Relaxed crystal structures

In2CrVO6 (R3), relaxed in r2SCAN+U:
{"group": "R3", "cell": {"a": 5.28, "c": 13.886}, "sites": [["Cr", "3a", 0, 0, 0], ["V", "3a", 0, 0, 0.5024], ["In", "3a", 0, 0, 0.288], ["In", "3a", 0, 0, 0.7869], ["O", "9b", 0.0534, 0.3491, 0.0721], ["O", "9b", -0.3533, -0.0547, 0.5731]]}

LiCr2SbO6 (R3), relaxed in r2SCAN+U:
{"group": "R3", "cell": {"a": 5.08, "c": 13.801}, "sites": [["Cr", "3a", 0, 0, 0], ["Cr", "3a", 0, 0, 0.5022], ["Sb", "3a", 0, 0, 0.3032], ["Li", "3a", 0, 0, 0.7865], ["O", "9b", 0.0503, 0.3612, 0.0689], ["O", "9b", -0.3512, -0.0225, 0.5742]]}
